Relaxed point defects in SrCaLaBiO6 (Pc)

Each is one defect in a periodic cell, named by the atoms that it adds and removes. Nearby atoms may have rearranged, and its site needn't be the most stable one. Unless it was free, the lattice is the bulk crystal's, which may come from another functional.

Bi in place of one Sr atom (Bi9Ca8La8O48Sr7, charge +1), loosely relaxed in r2SCAN:
80
Lattice="-11.696 0 0.0186 -5.8469 6.0679 -8.3902 -5.8469 -6.0679 -8.3902" pbc="T T T"
O -19.389 -0.221 -15.267
O -13.575 -0.328 -15.18
Ca -17.481 -1.465 -14.655
Ca -11.61 -1.488 -14.691
Bi -20.419 1.515 -14.651
Bi -14.54 1.481 -14.678
O -16.304 0.439 -14.182
O -10.43 0.398 -14.166
O -19.63 1.242 -12.693
O -13.827 1.27 -12.701
Sr -14.588 -1.237 -12.603
Sr -8.792 -1.226 -12.561
La -17.347 1.872 -12.56
La -11.515 1.866 -12.567
O -12.182 -1.837 -12.472
O -18.081 -1.864 -12.428
O -16.461 0.305 -11
O -10.581 0.274 -11.008
O -15.76 -2.666 -10.91
O -9.917 -2.696 -10.85
O -15.785 3.382 -10.89
O -9.934 3.367 -10.867
Bi -17.431 -1.495 -10.458
Bi -11.611 -1.504 -10.473
Ca -14.536 1.492 -10.477
Ca -8.666 1.471 -10.492
O -7.52 -0.486 -10.007
O -13.334 -0.382 -9.999
O -12.758 2.866 -9.951
O -12.781 -3.197 -9.931
O -18.596 2.856 -9.919
O -18.461 -3.315 -9.836
O -16.732 -1.216 -8.479
O -10.926 -1.245 -8.474
O -16.733 4.842 -8.477
O -10.917 4.816 -8.476
Sr -11.673 -4.838 -8.398
Bi -5.865 -4.783 -8.391
La -14.418 -1.823 -8.412
La -8.654 -1.841 -8.384
Sr -11.691 1.239 -8.369
Sr -5.834 1.233 -8.363
La -14.424 4.19 -8.413
La -8.623 4.163 -8.409
O -15.401 -4.193 -8.259
O -9.25 -4.23 -8.281
O -15.131 1.837 -8.27
O -9.26 1.785 -8.286
O -6.889 -3.489 -6.78
O -12.977 -3.319 -6.84
O -13.521 -0.264 -6.816
O -7.693 -0.321 -6.787
O -12.883 2.727 -6.699
O -7.019 2.686 -6.688
Ca -11.629 -1.491 -6.274
Ca -5.747 -1.494 -6.292
Bi -14.544 1.511 -6.264
Bi -8.698 1.49 -6.274
O -9.77 -2.832 -5.802
O -10.432 0.393 -5.784
O -4.577 0.4 -5.791
O -9.851 3.204 -5.768
O -3.997 -2.876 -5.68
O -4.004 3.194 -5.726
O -13.81 1.251 -4.277
O -7.997 1.26 -4.279
Sr -8.759 -1.211 -4.173
Sr -2.926 -1.217 -4.166
La -11.514 1.866 -4.218
La -5.684 1.86 -4.213
O -12.205 -1.841 -4.075
O -6.35 -1.835 -4.092
O -10.634 0.307 -2.582
O -4.751 0.292 -2.607
Bi -11.62 -1.502 -2.069
Bi -5.769 -1.494 -2.084
Ca -8.711 1.498 -2.076
Ca -2.831 1.48 -2.095
O -7.509 -0.391 -1.605
O -1.664 -0.416 -1.589

Bi in place of one Sr atom (Bi9Ca8La8O48Sr7, charge +2, atomic moments summing to 0.9 μB), loosely relaxed in r2SCAN:
80
Lattice="-11.696 0 0.0186 -5.8469 6.0679 -8.3902 -5.8469 -6.0679 -8.3902" pbc="T T T"
O -13.37 -0.162 -15.359
O -19.373 -0.218 -15.285
Ca -17.484 -1.474 -14.654
Ca -11.571 -1.512 -14.669
Bi -14.546 1.507 -14.685
Bi -20.436 1.487 -14.641
O -16.242 0.387 -14.184
O -10.391 0.342 -14.074
O -19.592 1.229 -12.696
O -13.833 1.252 -12.719
La -17.335 1.848 -12.575
O -12.182 -1.819 -12.474
Sr -14.599 -1.251 -12.547
Sr -8.789 -1.231 -12.539
La -11.518 1.835 -12.537
O -18.071 -1.884 -12.411
O -16.477 0.308 -10.992
O -15.75 -2.664 -10.877
O -10.585 0.291 -10.947
O -9.916 -2.676 -10.82
O -15.773 3.398 -10.842
O -9.863 3.416 -10.817
Bi -11.627 -1.504 -10.471
Ca -14.542 1.491 -10.459
Ca -8.644 1.484 -10.503
Bi -17.428 -1.507 -10.444
O -12.793 -3.215 -9.962
O -7.524 -0.508 -10.01
O -13.367 -0.4 -10.022
O -12.738 2.856 -9.96
O -6.91 2.944 -9.871
O -18.453 -3.376 -9.836
O -10.977 -1.265 -8.461
O -16.738 -1.217 -8.474
O -10.922 4.819 -8.471
O -16.719 5.04 -8.478
Bi -5.989 -4.907 -8.377
Sr -11.684 -4.838 -8.418
La -14.432 -1.848 -8.433
La -8.704 -1.813 -8.387
Sr -11.665 1.232 -8.362
La -14.385 4.194 -8.426
La -8.639 4.15 -8.401
O -9.267 -4.209 -8.279
Sr -5.852 1.217 -8.348
O -9.223 1.781 -8.301
O -15.167 1.887 -8.263
O -15.487 -4.269 -8.245
O -13.022 -3.326 -6.87
O -6.889 -3.492 -6.817
O -13.565 -0.278 -6.829
O -7.702 -0.328 -6.774
O -12.89 2.723 -6.703
O -7.019 2.706 -6.688
Ca -11.665 -1.489 -6.265
Ca -5.75 -1.51 -6.3
Bi -14.559 1.509 -6.268
Bi -8.694 1.495 -6.279
O -10.468 0.426 -5.862
O -9.794 -2.832 -5.782
O -4.596 0.399 -5.799
O -9.812 3.244 -5.814
O -4.03 -2.923 -5.661
O -4.005 3.177 -5.684
O -13.803 1.222 -4.285
O -8.019 1.267 -4.282
La -11.526 1.85 -4.251
Sr -8.738 -1.206 -4.171
Sr -2.97 -1.222 -4.228
La -5.703 1.856 -4.21
O -12.251 -1.87 -4.059
O -6.324 -1.859 -4.09
O -10.587 0.258 -2.709
O -4.739 0.286 -2.621
Bi -11.601 -1.477 -2.096
Bi -5.746 -1.5 -2.087
Ca -8.738 1.475 -2.071
Ca -2.857 1.498 -2.119
O -7.496 -0.398 -1.625
O -1.516 -0.252 -1.447

Bi in place of one Ca atom (Bi9Ca7La8O48Sr8, charge +3), loosely relaxed in r2SCAN:
80
Lattice="-11.696 0 0.0186 -5.8469 6.0679 -8.3902 -5.8469 -6.0679 -8.3902" pbc="T T T"
O -19.361 -0.28 -15.143
O -13.579 -0.3 -15.091
Ca -17.457 -1.497 -14.664
Ca -11.624 -1.478 -14.678
Bi -20.396 1.503 -14.652
Bi -14.584 1.504 -14.671
O -16.284 0.397 -14.165
O -10.434 0.407 -14.206
O -19.727 1.26 -12.655
Sr -14.629 -1.288 -12.608
Sr -20.444 -1.236 -12.593
La -17.44 1.865 -12.643
La -11.494 1.89 -12.636
O -12.213 -1.821 -12.469
O -13.901 1.261 -12.494
O -18.004 -1.775 -12.432
O -10.656 0.319 -10.986
O -16.31 0.355 -10.959
O -15.805 -2.723 -10.878
O -9.952 -2.684 -10.919
O -15.734 3.229 -10.94
O -10.025 3.335 -10.942
Bi -11.61 -1.479 -10.494
Bi -14.557 1.499 -10.463
Ca -8.7 1.491 -10.485
Bi -17.46 -1.54 -10.422
Bi -17.484 4.563 -10.441
O -7.438 -0.361 -9.986
O -13.481 -0.288 -10.004
O -12.887 2.747 -9.989
O -6.938 -3.189 -9.88
O -12.819 -3.086 -9.873
O -18.604 2.869 -9.924
O -16.745 -1.242 -8.466
O -10.932 -1.204 -8.51
O -10.955 4.739 -8.517
O -16.742 4.81 -8.485
Sr -11.708 -4.826 -8.371
La -8.628 -1.847 -8.43
Sr -11.614 1.261 -8.36
O -15.156 1.792 -8.426
La -8.608 4.199 -8.375
Sr -5.842 -4.836 -8.34
O -15.104 -4.264 -8.269
O -9.283 -4.223 -8.273
La -14.468 -1.899 -8.346
Sr -5.92 1.211 -8.347
O -9.222 1.838 -8.281
La -14.44 4.269 -8.304
O -13.522 -0.272 -6.826
O -7.711 -0.312 -6.807
O -12.911 2.726 -6.777
O -7.021 2.704 -6.657
O -12.847 -3.388 -6.635
O -6.991 -3.456 -6.546
Ca -11.614 -1.478 -6.293
Ca -5.785 -1.481 -6.282
Bi -14.515 1.488 -6.277
Bi -8.693 1.495 -6.267
O -4.582 0.438 -5.865
O -15.648 3.222 -5.879
O -15.676 -2.832 -5.771
O -10.442 0.412 -5.795
O -9.871 3.174 -5.751
O -9.859 -2.875 -5.742
O -13.809 1.268 -4.298
O -7.971 1.253 -4.28
La -5.678 1.879 -4.259
Sr -14.598 -1.236 -4.167
Sr -8.805 -1.209 -4.215
La -11.491 1.851 -4.188
O -12.158 -1.843 -4.055
O -6.406 -1.828 -4.079
O -10.557 0.208 -2.635
O -4.773 0.302 -2.65
Bi -5.784 -1.461 -2.124
Ca -8.679 1.48 -2.08
Ca -2.848 1.493 -2.097
O -7.508 -0.427 -1.559
O -1.662 -0.406 -1.573

Bi in place of one Ca atom (Bi9Ca7La8O48Sr8, charge +2, atomic moments summing to 0.9 μB), loosely relaxed in r2SCAN:
80
Lattice="-11.696 0 0.0186 -5.8469 6.0679 -8.3902 -5.8469 -6.0679 -8.3902" pbc="T T T"
O -19.367 -0.285 -15.148
O -13.566 -0.306 -15.133
Ca -17.457 -1.496 -14.664
Ca -11.622 -1.482 -14.677
Bi -20.393 1.501 -14.654
Bi -14.564 1.5 -14.669
O -16.283 0.402 -14.175
O -10.432 0.407 -14.201
O -19.717 1.259 -12.658
La -17.431 1.879 -12.651
Sr -14.623 -1.28 -12.604
Sr -20.455 -1.231 -12.578
O -13.862 1.244 -12.586
La -11.49 1.891 -12.634
O -12.21 -1.828 -12.467
O -18.035 -1.81 -12.447
O -16.393 0.314 -10.994
O -10.651 0.314 -10.991
O -15.807 -2.721 -10.89
O -9.946 -2.686 -10.906
O -15.775 3.298 -10.94
O -10.003 3.344 -10.938
Bi -11.614 -1.489 -10.482
Bi -14.557 1.496 -10.463
Ca -8.7 1.49 -10.485
Bi -17.467 -1.527 -10.441
O -13.425 -0.353 -9.987
O -7.471 -0.38 -9.983
O -6.932 -3.194 -9.897
O -12.797 -3.133 -9.883
O -12.831 2.811 -9.948
O -18.614 2.874 -9.919
O -16.74 -1.24 -8.474
O -10.914 -1.216 -8.498
O -16.746 4.817 -8.484
O -10.929 4.773 -8.503
Sr -11.696 -4.836 -8.371
Sr -5.845 -4.84 -8.359
La -14.465 -1.9 -8.351
La -8.619 -1.857 -8.418
Sr -11.63 1.248 -8.354
Sr -5.918 1.211 -8.356
La -8.604 4.203 -8.388
O -15.113 -4.264 -8.268
O -9.275 -4.23 -8.276
O -15.174 1.815 -8.346
O -9.238 1.836 -8.28
La -14.446 4.262 -8.313
O -13.53 -0.275 -6.821
O -7.702 -0.304 -6.806
O -12.904 2.721 -6.756
O -7.018 2.698 -6.663
O -12.844 -3.392 -6.645
O -6.988 -3.434 -6.599
Ca -11.617 -1.477 -6.292
Ca -5.78 -1.482 -6.286
Bi -14.53 1.495 -6.272
Bi -8.695 1.496 -6.269
O -15.672 -2.836 -5.769
O -10.439 0.409 -5.794
O -4.585 0.426 -5.828
O -15.661 3.222 -5.819
O -9.85 -2.87 -5.747
O -9.863 3.181 -5.747
O -13.816 1.261 -4.292
O -7.976 1.254 -4.281
Sr -8.798 -1.203 -4.215
Sr -2.918 -1.224 -4.187
La -11.503 1.857 -4.19
La -5.678 1.878 -4.239
O -12.191 -1.833 -4.069
O -6.401 -1.83 -4.078
O -10.579 0.242 -2.627
O -4.772 0.298 -2.635
Bi -11.636 -1.501 -2.064
Bi -5.784 -1.475 -2.106
Ca -8.682 1.483 -2.081
Ca -2.848 1.493 -2.097
O -7.507 -0.414 -1.553
O -1.663 -0.4 -1.584

Bi in place of one La atom (Bi9Ca8La7O48Sr8, charge +2), loosely relaxed in r2SCAN:
80
Lattice="-11.696 0 0.0186 -5.8469 6.0679 -8.3902 -5.8469 -6.0679 -8.3902" pbc="T T T"
O -13.486 -0.229 -15.248
O -19.451 -0.331 -15.125
Ca -17.413 -1.486 -14.699
Ca -11.63 -1.444 -14.632
Bi -20.398 1.485 -14.612
O -16.121 0.368 -14.041
O -10.549 0.504 -13.993
O -19.681 1.217 -12.66
O -13.407 1.287 -12.715
Sr -20.342 -1.319 -12.593
Bi -11.359 1.956 -12.57
O -12.247 -1.87 -12.465
O -17.935 -1.787 -12.489
Sr -14.64 -1.226 -12.548
La -17.37 1.853 -12.535
O -10.782 0.484 -11.086
O -10.118 3.181 -11.106
O -16.393 0.305 -10.964
O -9.946 -2.627 -10.91
O -15.745 -2.684 -10.816
O -15.792 3.368 -10.837
Bi -17.434 -1.492 -10.467
Bi -11.661 -1.496 -10.496
Ca -14.454 1.52 -10.504
Ca -8.69 1.465 -10.466
Bi -11.659 4.531 -10.442
O -7.494 -0.402 -10.057
O -18.634 -3.204 -10.04
O -13.379 -0.415 -9.988
O -12.768 -3.196 -9.891
O -18.636 2.862 -9.944
O -12.794 2.921 -9.772
O -10.882 -1.157 -8.555
Sr -17.568 -4.812 -8.456
La -8.577 -1.863 -8.477
O -16.786 -1.27 -8.456
O -16.818 4.833 -8.451
O -10.811 4.83 -8.527
Sr -11.737 -4.836 -8.372
La -14.462 -1.844 -8.43
Sr -17.508 1.239 -8.371
La -14.519 4.175 -8.373
O -9.364 -4.216 -8.276
Sr -11.691 1.249 -8.318
O -15.08 1.798 -8.286
O -9.284 1.86 -8.283
La -8.512 4.193 -8.341
O -15.172 -4.242 -8.189
O -7.09 -3.283 -6.899
O -13.558 -0.335 -6.755
O -7.7 -0.282 -6.847
O -12.917 -3.362 -6.669
O -7.007 2.701 -6.673
O -12.842 2.681 -6.596
Bi -8.647 -4.534 -6.313
Ca -11.599 -1.508 -6.3
Ca -5.831 -1.485 -6.288
Bi -14.546 1.485 -6.273
Bi -8.697 1.487 -6.276
O -10.436 0.396 -5.775
O -4.597 0.387 -5.822
O -15.689 3.221 -5.793
O -9.815 3.196 -5.726
O -9.84 -2.932 -5.634
O -4.152 -2.969 -5.549
O -7.947 1.192 -4.29
O -13.885 1.276 -4.264
La -5.681 1.874 -4.28
Sr -14.583 -1.203 -4.167
Sr -8.855 -1.208 -4.155
La -11.563 1.876 -4.207
O -6.461 -2.119 -4.074
O -12.17 -1.835 -4.083
O -4.785 0.166 -2.736
O -10.63 0.301 -2.579
Bi -11.637 -1.496 -2.072
Ca -8.687 1.486 -2.082
Ca -2.909 1.47 -2.088
O -1.724 -0.438 -1.659
O -7.507 -0.401 -1.573

Bi in place of one La atom (Bi9Ca8La7O48Sr8, charge +1, atomic moments summing to 0.9 μB), relaxed in r2SCAN:
80
Lattice="-11.696 0 0.0186 -5.8469 6.0679 -8.3902 -5.8469 -6.0679 -8.3902" pbc="T T T"
O -13.494 -0.245 -15.255
O -19.417 -0.319 -15.145
Ca -17.427 -1.49 -14.692
Ca -11.629 -1.457 -14.646
Bi -20.394 1.49 -14.628
O -16.171 0.369 -14.085
O -10.476 0.443 -14.06
O -19.663 1.228 -12.663
O -13.59 1.267 -12.715
Sr -20.388 -1.276 -12.582
La -17.363 1.856 -12.557
Bi -11.393 1.918 -12.576
O -12.237 -1.86 -12.466
O -17.974 -1.797 -12.482
Sr -14.635 -1.216 -12.55
O -16.412 0.301 -10.971
O -10.707 0.396 -11.029
O -10.058 3.257 -11.025
O -9.944 -2.652 -10.906
O -15.753 -2.68 -10.831
O -15.787 3.375 -10.85
Bi -17.445 -1.495 -10.466
Bi -11.648 -1.5 -10.485
Ca -14.475 1.516 -10.497
Ca -8.688 1.48 -10.475
Bi -11.649 4.546 -10.452
O -18.621 -3.213 -10.019
O -13.374 -0.413 -9.983
O -7.503 -0.406 -10.038
O -12.77 -3.199 -9.905
O -18.621 2.862 -9.929
O -12.796 2.918 -9.793
La -8.581 -1.869 -8.453
O -16.781 -1.268 -8.459
O -10.892 -1.2 -8.521
O -16.795 4.833 -8.459
O -10.833 4.834 -8.511
Sr -17.561 -4.821 -8.428
Sr -11.73 -4.845 -8.375
La -14.464 -1.859 -8.422
Sr -17.518 1.227 -8.36
La -14.495 4.187 -8.375
La -8.543 4.195 -8.37
O -9.349 -4.225 -8.277
Sr -11.688 1.236 -8.342
O -15.096 1.809 -8.28
O -9.286 1.85 -8.279
O -15.156 -4.247 -8.222
O -7.09 -3.291 -6.871
O -13.561 -0.331 -6.767
O -7.697 -0.284 -6.836
O -12.898 -3.369 -6.681
O -7.012 2.699 -6.683
O -12.835 2.665 -6.609
Bi -8.661 -4.546 -6.301
Ca -11.609 -1.504 -6.293
Ca -5.813 -1.498 -6.276
Bi -14.546 1.485 -6.272
Bi -8.698 1.492 -6.276
O -10.436 0.397 -5.773
O -4.606 0.4 -5.822
O -15.682 3.219 -5.777
O -9.852 -2.915 -5.667
O -9.821 3.198 -5.723
O -4.083 -2.937 -5.619
O -7.956 1.204 -4.29
O -13.875 1.261 -4.267
La -5.684 1.872 -4.257
Sr -14.601 -1.214 -4.16
Sr -8.84 -1.215 -4.171
La -11.562 1.877 -4.21
O -6.446 -1.989 -4.064
O -12.186 -1.837 -4.078
O -4.783 0.218 -2.698
O -10.63 0.301 -2.591
Bi -11.632 -1.497 -2.072
Ca -8.692 1.484 -2.086
Ca -2.895 1.473 -2.087
O -7.502 -0.39 -1.557
O -1.709 -0.431 -1.648

La in place of one Sr atom (Bi20Ca20La21O120Sr19, charge +1), relaxed in r2SCAN:
200
Lattice="11.695 -6.0679 8.3809 11.6971 -6.0679 -8.4181 5.8469 12.1359 8.3902" pbc="T T T"
Bi 8.847 -4.564 -6.299
O 12.915 -5.632 -5.885
O 13.554 -2.862 -5.776
O 9.579 -4.826 -4.328
O 15.403 -4.827 -4.333
Sr 14.627 -7.3 -4.209
La 11.88 -4.192 -4.224
Sr 14.619 -1.221 -4.216
O 17.033 -7.899 -4.12
O 11.174 -1.839 -4.111
O 12.785 -5.784 -2.656
O 12.778 0.293 -2.644
O 19.308 -8.751 -2.534
O 7.596 -2.699 -2.528
O 13.444 -2.695 -2.539
Bi 17.62 -7.565 -2.12
Ca 8.852 -4.578 -2.113
Ca 14.698 -4.579 -2.119
Bi 5.925 -1.5 -2.098
Bi 11.771 -1.498 -2.11
Ca 14.698 1.495 -2.12
O 15.886 -6.468 -1.626
O 10.627 -3.2 -1.567
O 16.471 -3.197 -1.574
O 10.036 -0.402 -1.615
O 15.885 -0.397 -1.623
O 16.465 2.9 -1.552
O 18.333 -7.309 -0.128
O 6.642 -1.244 -0.111
O 12.487 -1.246 -0.118
O 18.339 -1.246 -0.132
La 20.617 -7.92 -0.043
Sr 11.69 -4.84 -0.011
Sr 17.541 -4.838 -0.021
La 8.945 -1.869 -0.034
La 14.789 -1.869 -0.043
Sr 5.866 1.227 -0.01
Sr 11.693 1.224 -0.011
Sr 17.53 1.215 -0.021
La 14.787 4.195 -0.034
O 19.974 -10.298 0.079
O 8.258 -4.233 0.093
O 14.101 -4.236 0.088
O 19.957 -4.249 0.075
O 8.267 1.836 0.095
O 14.101 1.836 0.086
O 21.545 -6.368 1.548
O 15.785 5.843 1.483
O 22.274 -9.485 1.613
O 15.7 -6.362 1.558
O 22.219 -3.376 1.65
O 3.993 -0.277 1.558
O 9.847 -0.295 1.569
O 15.699 -0.289 1.554
O 4.641 2.704 1.63
O 10.521 -3.373 1.678
O 16.368 -3.37 1.663
O 10.523 2.698 1.676
O 16.363 2.702 1.653
Ca 17.623 -7.554 2.078
Ca 23.47 -7.545 2.075
Bi 8.843 -4.567 2.093
Bi 14.694 -4.567 2.088
Bi 20.543 -4.569 2.078
Ca 5.922 -1.483 2.091
Ca 11.772 -1.486 2.092
Ca 17.622 -1.487 2.076
Bi 2.991 1.504 2.106
Bi 8.846 1.501 2.098
Bi 14.691 1.502 2.086
Bi 20.538 1.5 2.074
Ca 5.923 4.578 2.092
Ca 11.774 4.581 2.083
Ca 17.628 4.553 2.095
O 19.425 -8.924 2.611
O 12.969 -5.674 2.597
O 18.812 -5.668 2.576
O 7.693 -2.871 2.642
O 13.544 -2.872 2.637
O 19.397 -2.87 2.621
O 7.107 0.407 2.592
O 12.956 0.407 2.587
O 18.803 0.407 2.573
O 7.692 3.194 2.644
O 13.562 3.215 2.624
O 19.399 3.2 2.633
O 12.982 6.46 2.58
O 9.566 -4.826 4.085
O 15.42 -4.827 4.075
O 21.268 -4.822 4.064
La 11.868 -4.202 4.149
La 17.723 -4.195 4.147
La 23.564 -4.19 4.144
O 9.572 1.245 4.085
O 15.415 1.249 4.073
O 21.26 1.245 4.062
La 23.554 1.867 4.135
O 9.566 7.315 4.088
Sr 14.631 -7.296 4.18
Sr 20.462 -7.28 4.186
Sr 8.76 -1.216 4.181
Sr 14.621 -1.221 4.176
Sr 20.467 -1.226 4.174
La 6.02 1.867 4.178
La 11.869 1.88 4.161
La 17.717 1.86 4.168
Sr 8.767 4.842 4.189
Sr 14.612 4.839 4.205
La 11.863 7.935 4.163
O 17.033 -7.906 4.281
O 11.16 -1.854 4.308
O 17.027 -1.834 4.286
O 22.882 -1.828 4.272
O 5.327 4.228 4.296
O 11.18 4.241 4.29
O 17.022 4.231 4.286
O 24.477 0.297 5.736
O 18.625 -5.774 5.752
O 12.751 -5.735 5.819
O 6.931 0.293 5.768
O 12.772 0.295 5.76
O 18.628 0.29 5.755
O 6.919 6.366 5.763
O 12.776 6.361 5.755
O 13.448 -2.692 5.864
O 19.291 -2.698 5.859
O 25.161 -2.675 5.855
O 7.596 3.37 5.874
O 13.443 3.373 5.869
O 19.295 3.372 5.858
O 7.605 9.46 5.893
Ca 8.834 -4.572 6.274
Ca 14.711 -4.571 6.27
Ca 20.552 -4.575 6.269
Bi 11.779 -1.497 6.289
Bi 17.618 -1.5 6.285
Bi 23.471 -1.496 6.272
Ca 8.854 1.485 6.287
Ca 14.698 1.489 6.279
Ca 20.55 1.489 6.272
Bi 5.92 4.568 6.297
Bi 11.766 4.57 6.292
Bi 17.62 4.566 6.284
Ca 8.844 7.554 6.294
O 15.885 -6.466 6.777
O 16.463 -3.195 6.842
O 22.329 -3.196 6.817
O 10.031 -0.432 6.784
O 15.885 -0.399 6.78
O 21.741 -0.396 6.772
O 10.624 2.867 6.835
O 16.471 2.871 6.83
O 22.327 2.871 6.814
O 10.032 5.666 6.79
O 15.886 5.668 6.773
O 10.62 8.939 6.836
O 10.677 -3.253 6.886
La 20.644 -1.866 8.344
O 12.487 -1.26 8.281
O 18.341 -1.246 8.272
O 24.194 -1.234 8.261
La 20.643 4.199 8.346
O 12.491 4.826 8.277
O 18.343 4.83 8.27
O 6.64 10.961 8.3
La 11.673 -4.853 8.395
La 14.8 -1.854 8.356
Sr 11.698 1.227 8.386
Sr 17.545 1.227 8.378
Sr 23.393 1.229 8.367
La 8.94 4.191 8.366
La 14.792 4.199 8.356
Sr 11.694 7.296 8.388
La 8.953 10.26 8.359
O 13.991 -4.252 8.479
O 14.103 1.831 8.486
O 19.955 1.837 8.48
O 8.236 7.912 8.497
O 21.55 -0.29 9.946
O 15.699 -0.29 9.953
O 9.845 5.778 9.957
O 15.697 5.775 9.957
O 16.37 2.697 10.067
O 22.224 2.692 10.059
O 10.511 8.772 10.061
Bi 14.693 1.501 10.484
Bi 20.543 1.5 10.478
Ca 11.766 4.582 10.479
Ca 17.623 4.582 10.474
O 12.96 0.405 10.984
O 18.807 0.401 10.972
O 13.542 3.198 11.026
O 19.395 3.197 11.031
O 12.958 6.469 10.98
O 15.416 1.25 12.474
La 17.714 1.869 12.539
Sr 14.603 4.844 12.557
O 17.02 4.256 12.69
Bi 17.62 4.572 14.679
O 15.946 5.739 15.258
